Relaxed point defects in GeGa2Ni3 (P6/mmm)

Each is one defect in a periodic cell, named by the atoms that it adds and removes. Nearby atoms may have rearranged, and its site needn't be the most stable one. Unless it was free, the lattice is the bulk crystal's, which may come from another functional.

One interstitial C atom (CGa16Ge8Ni24), relaxed in r2SCAN with the lattice free:
49
Lattice="-4.8871 -0.0262 -8.0702 4.9022 -0.0069 -8.0792 4.8779 -8.4626 -0.0216" pbc="T T T"
Ni 1.238 -2.136 -16.045
Ni 3.675 -6.431 -12.152
Ge 2.449 -4.282 -12.157
Ni 4.814 -4.296 -12.19
Ni -1.141 -2.1 -12.18
Ge 0.029 -0.039 -12.15
Ni 1.28 -2.193 -12.137
Ni 2.446 -0.044 -12.133
Ga 2.423 -7.08 -10.121
Ga 7.326 -7.104 -10.132
Ga 0.012 -5.685 -10.122
Ga 4.865 -5.732 -10.129
Ga 0.091 -2.875 -10.113
Ga 4.804 -2.94 -10.1
Ga -2.284 -1.386 -10.088
Ga 2.465 -1.416 -10.106
Ge 4.9 -8.467 -8.075
Ni 1.224 -6.361 -8.097
Ni 3.664 -6.395 -8.092
Ni 6.118 -6.336 -8.129
Ni -0.026 -4.255 -8.109
Ge 2.431 -4.256 -8.066
Ni 1.264 -2.17 -8.079
Ni 3.704 -2.104 -8.097
Ni -2.469 -0.029 -8.089
Ni 2.431 -0.022 -8.074
Ni 4.823 -4.26 -8.045
Ni -1.159 -2.078 -8.021
Ga 2.437 -7.076 -6.08
Ga 7.33 -7.06 -6.107
Ga -0.028 -5.685 -6.104
Ga 4.899 -5.692 -6.078
Ga 0.044 -2.881 -6.061
Ga 4.913 -2.878 -6.067
Ga 2.453 -1.442 -6.066
Ga -2.399 -1.438 -6.045
Ni 1.215 -6.376 -4.079
Ni 6.127 -6.367 -4.075
Ni 4.899 -4.26 -4.07
Ni 1.281 -2.217 -4.056
Ni 3.685 -6.414 -4.049
Ni -1.183 -2.12 -4.035
Ge 0.029 -0.053 -4.011
Ni 2.43 -0.03 -4.049
Ge 2.478 -4.316 -3.863
C 1.957 -3.327 -2.209
Ge 2.412 -4.18 -0.391
Ni 3.653 -6.359 -0.065
Ge 4.876 -8.46 -0.05
